Relaxed structures: P-3m1 Tm2O2S(0001) on P41212 SiO2(101)

7 cells of Tm2O2S(0001) on 2 of SiO2(101), with [5-4-10] along [1-1-1]; the film is strained by +1.1% and −0.4% in the plane and −0.2% along its normal. The learned potential PET-MAD placed the film on the substrate, for up to three pairs of terminations. DFT then relaxed up to 6 Å on each side of the interface, with the rest of the substrate held and the rest of the film rigid, and the same atoms of each slab alone.

The interface (122 O, 21 S, 40 Si and 42 Tm atoms), relaxed in r2SCAN+rVV10:
225
Lattice="4.9536 8.4577 0 -4.9536 8.4577 0 0 0 53.76" pbc="T T F"
O -1.046 5.023 7.393
O -1.047 13.48 7.393
O -1.033 7.579 8.546
O 3.921 7.579 8.546
Si -0.746 5.911 8.608
Si -0.746 14.369 8.608
O 0.823 5.942 9.148
O 0.823 14.4 9.148
O -0.398 1.629 9.358
O -2.837 9.314 9.358
O 2.117 9.314 9.358
O -0.398 10.087 9.358
Si 1.109 2.041 9.465
Si 1.109 10.499 9.465
Si -1.317 8.712 9.594
Si 3.637 8.712 9.594
O 1.571 3.469 9.811
O 1.571 11.927 9.811
O -1.627 5.465 9.97
O -1.627 13.923 9.97
Si 1.78 5.123 10.102
Si 1.78 13.581 10.102
O -1.165 8.297 11.136
O 3.789 8.297 11.136
O 1.321 5.317 11.628
O 1.321 13.775 11.628
Si -0.966 8.776 12.674
Si 3.987 8.776 12.674
O -1.3 10.358 12.676
O 3.653 10.358 12.676
Si 0.964 4.868 13.116
O -4.385 8.535 13.106
O 0.569 8.535 13.106
Si 0.964 13.326 13.116
O -0.569 4.381 13.21
O -0.569 12.838 13.21
O 1.908 3.646 13.582
O 1.908 12.104 13.582
Si -1.513 3.158 13.676
O -1.908 7.95 13.686
O 3.046 7.95 13.686
Si -1.513 11.616 13.676
O 1.174 6.131 14.096
Si -3.441 7.708 14.12
Si 1.512 7.708 14.12
O 1.174 14.589 14.096
O -1.174 2.687 15.181
O -1.174 11.144 15.181
O -3.651 8.242 15.626
O 1.303 8.242 15.626
Si -0.964 3.22 16.687
O -1.302 4.797 16.712
Si -0.964 11.678 16.687
O -1.303 13.255 16.712
O 0.569 2.978 17.121
Si -3.989 7.77 17.131
Si 0.964 7.77 17.131
O 0.569 11.436 17.121
O -0.569 7.282 17.225
O -0.569 15.74 17.225
O -3.046 6.547 17.598
O 1.908 6.547 17.598
Si -1.513 6.06 17.691
Si 3.441 6.06 17.691
O -1.908 10.851 17.701
O 3.046 10.851 17.701
O -3.779 9.033 18.111
O 1.174 9.033 18.111
Si -3.441 10.61 18.135
Si 1.512 10.61 18.135
O -1.174 5.588 19.196
O -1.174 14.046 19.196
O 1.302 2.685 19.642
O 1.303 11.143 19.642
Si -0.964 6.121 20.702
O -1.302 7.698 20.727
O 3.651 7.698 20.727
Si -0.964 14.579 20.702
Si 0.964 2.213 21.146
O 0.569 5.88 21.136
Si 0.964 10.671 21.146
O 0.569 14.337 21.136
O -0.569 1.726 21.24
O -0.569 10.183 21.24
O -3.046 9.449 21.613
O 1.908 9.449 21.613
O -1.908 5.295 21.716
O 3.046 5.295 21.716
Si -1.513 8.961 21.706
Si 3.441 8.961 21.706
O 1.171 3.479 22.131
O 1.177 11.92 22.108
Si 1.52 13.486 22.119
Si 1.51 5.057 22.21
O 3.917 8.571 23.14
O -1.27 8.529 23.257
O 1.375 13.827 23.683
O 1.337 5.471 23.79
Si 4.278 8.637 24.674
O -4.226 7.883 24.801
Si -1.114 8.665 24.866
O -0.204 12.062 24.938
Si 1.176 12.876 24.972
O 0.484 8.668 25.145
O -0.571 1.667 25.292
O 3.083 7.794 25.314
O 2.352 11.816 25.257
Si 1.173 5.073 25.383
O -1.738 10.05 25.445
O -0.228 4.297 25.591
O -1.881 7.449 25.667
O 2.352 4.071 25.88
Si -1.169 3.025 25.962
Si -3.455 7.143 26.008
Si 1.671 8.03 26.043
Si -1.329 11.53 25.973
O 1.074 14.004 26.141
O 1.21 6.455 26.291
O 2.037 8.95 27.322
O -4.052 7.673 27.391
O -1.332 2.761 27.548
O -0.813 11.546 27.535
O 3.562 6.954 28.249
O -2.493 5.946 28.339
O -0.207 8.245 28.254
O -3.499 9.84 28.293
O 0.811 4.776 28.36
Tm 4.36 9.027 28.419
Tm 0.3 14.205 28.599
Tm 0.649 10.065 28.66
Tm 1.49 6.76 28.774
Tm -2.228 8.05 28.803
Tm -2.85 11.663 28.913
Tm -1.196 4.466 28.976
S 1.422 12.309 30.396
S 2.227 8.833 30.511
S 2.966 5.159 30.625
S -4.23 7.583 30.585
S -1.333 10.022 30.598
S 0.041 2.711 30.662
S -0.606 6.422 30.726
Tm 0.782 4.764 32.434
Tm -2.751 5.977 32.428
Tm 3.611 7.167 32.423
Tm 0.076 8.393 32.439
Tm -3.48 9.599 32.437
Tm 2.899 10.796 32.42
Tm -0.638 12.013 32.421
O -1.368 4.355 32.986
O 1.512 6.796 32.995
O -2.056 7.996 32.992
O 4.312 9.186 32.991
O 0.794 10.414 32.984
O -2.746 11.603 32.997
O 0.1 14.022 32.981
O 0.771 4.755 34.656
O -2.768 5.964 34.656
O 3.601 7.172 34.656
O 0.063 8.38 34.656
O -3.475 9.588 34.656
O 2.894 10.797 34.656
O -0.645 12.005 34.656
Tm -1.345 4.358 35.217
Tm 1.486 6.775 35.217
Tm -2.052 7.983 35.217
Tm 4.317 9.191 35.217
Tm 0.778 10.399 35.217
Tm -2.76 11.608 35.217
Tm 0.071 14.024 35.217
S 0.07 2.745 37.049
S 2.901 5.162 37.049
S -0.637 6.37 37.049
S -4.176 7.578 37.049
S 2.193 8.787 37.049
S -1.345 9.995 37.049
S 1.486 12.411 37.049
Tm 0.776 4.76 38.881
Tm -2.763 5.968 38.881
Tm 3.606 7.176 38.881
Tm 0.068 8.384 38.881
Tm -3.47 9.593 38.881
Tm 2.899 10.801 38.881
Tm -0.64 12.009 38.881
O -1.338 4.363 39.442
O 1.492 6.779 39.442
O -2.046 7.987 39.442
O 4.323 9.196 39.442
O 0.785 10.404 39.442
O -2.754 11.612 39.442
O 0.077 14.029 39.442
O 0.771 4.755 41.116
O -2.768 5.964 41.116
O 3.601 7.172 41.116
O 0.063 8.38 41.116
O -3.475 9.588 41.116
O 2.894 10.797 41.116
O -0.645 12.005 41.116
Tm -1.342 4.358 41.73
Tm 1.489 6.775 41.73
Tm -2.05 7.983 41.73
Tm 4.319 9.191 41.73
Tm 0.781 10.399 41.73
Tm -2.757 11.608 41.73
Tm 0.073 14.024 41.73
S 0.071 2.747 43.618
S 2.902 5.163 43.618
S -0.636 6.371 43.618
S -4.175 7.58 43.618
S 2.194 8.788 43.618
S -1.344 9.996 43.618
S 1.487 12.413 43.618
Tm 0.776 4.761 45.513
Tm -2.762 5.969 45.513
Tm 3.607 7.177 45.513
Tm 0.068 8.385 45.513
Tm -3.47 9.594 45.513
Tm 2.899 10.802 45.513
Tm -0.639 12.01 45.513
O -1.341 4.362 46.129
O 1.49 6.779 46.129
O -2.049 7.987 46.129
O 4.32 9.195 46.129
O 0.782 10.403 46.129
O -2.756 11.611 46.129
O 0.074 14.028 46.129

The strained slab of P-3m1 Tm2O2S(0001) alone (42 O, 21 S and 42 Tm atoms), relaxed in r2SCAN+rVV10:
105
Lattice="4.9536 8.4577 0 -4.9536 8.4577 0 0 0 32" pbc="T T F"
O 0.784 4.756 7.139
O -2.755 5.964 7.139
O 3.614 7.172 7.139
O 0.076 8.38 7.139
O -3.462 9.589 7.139
O 2.907 10.797 7.139
O -0.632 12.005 7.139
Tm -1.336 4.355 7.722
Tm 1.494 6.772 7.722
Tm -2.044 7.98 7.722
Tm 4.325 9.188 7.722
Tm 0.787 10.397 7.722
Tm -2.752 11.605 7.722
Tm 0.079 14.021 7.722
S 0.078 2.743 9.558
S 2.908 5.16 9.558
S -0.63 6.368 9.558
S -4.168 7.576 9.558
S 2.201 8.784 9.558
S -1.338 9.993 9.558
S 1.493 12.409 9.558
Tm 0.783 4.756 11.396
Tm -2.755 5.964 11.396
Tm 3.614 7.172 11.396
Tm 0.075 8.38 11.396
Tm -3.463 9.589 11.396
Tm 2.906 10.797 11.396
Tm -0.632 12.005 11.396
O -1.333 4.358 11.957
O 1.498 6.774 11.957
O -2.04 7.982 11.957
O 4.329 9.191 11.957
O 0.79 10.399 11.957
O -2.748 11.607 11.957
O 0.083 14.024 11.957
O 0.775 4.75 13.631
O -2.763 5.958 13.631
O 3.606 7.167 13.631
O 0.067 8.375 13.631
O -3.471 9.583 13.631
O 2.898 10.791 13.631
O -0.64 12 13.631
Tm -1.34 4.353 14.192
Tm 1.49 6.769 14.192
Tm -2.048 7.978 14.192
Tm 4.321 9.186 14.192
Tm 0.783 10.394 14.192
Tm -2.756 11.602 14.192
Tm 0.075 14.019 14.192
S 0.074 2.74 16.025
S 2.905 5.157 16.025
S -0.633 6.365 16.025
S -4.171 7.573 16.025
S 2.197 8.781 16.025
S -1.341 9.989 16.025
S 1.49 12.406 16.025
Tm 0.78 4.754 17.857
Tm -2.759 5.963 17.857
Tm 3.611 7.171 17.857
Tm 0.072 8.379 17.857
Tm -3.466 9.587 17.857
Tm 2.903 10.796 17.857
Tm -0.635 12.004 17.857
O -1.334 4.357 18.418
O 1.496 6.774 18.418
O -2.042 7.982 18.418
O 4.327 9.19 18.418
O 0.789 10.399 18.418
O -2.749 11.607 18.418
O 0.081 14.023 18.418
O 0.775 4.75 20.091
O -2.763 5.958 20.091
O 3.606 7.167 20.091
O 0.067 8.375 20.091
O -3.471 9.583 20.091
O 2.898 10.791 20.091
O -0.64 12 20.091
Tm -1.338 4.353 20.706
Tm 1.493 6.769 20.706
Tm -2.046 7.978 20.706
Tm 4.324 9.186 20.706
Tm 0.785 10.394 20.706
Tm -2.753 11.602 20.706
Tm 0.077 14.019 20.706
S 0.076 2.741 22.593
S 2.906 5.158 22.593
S -0.632 6.366 22.593
S -4.17 7.574 22.593
S 2.199 8.783 22.593
S -1.34 9.991 22.593
S 1.491 12.407 22.593
Tm 0.78 4.755 24.488
Tm -2.758 5.963 24.488
Tm 3.611 7.172 24.488
Tm 0.073 8.38 24.488
Tm -3.466 9.588 24.488
Tm 2.903 10.796 24.488
Tm -0.635 12.005 24.488
O -1.337 4.357 25.105
O 1.494 6.773 25.105
O -2.045 7.981 25.105
O 4.324 9.19 25.105
O 0.786 10.398 25.105
O -2.752 11.606 25.105
O 0.078 14.023 25.105
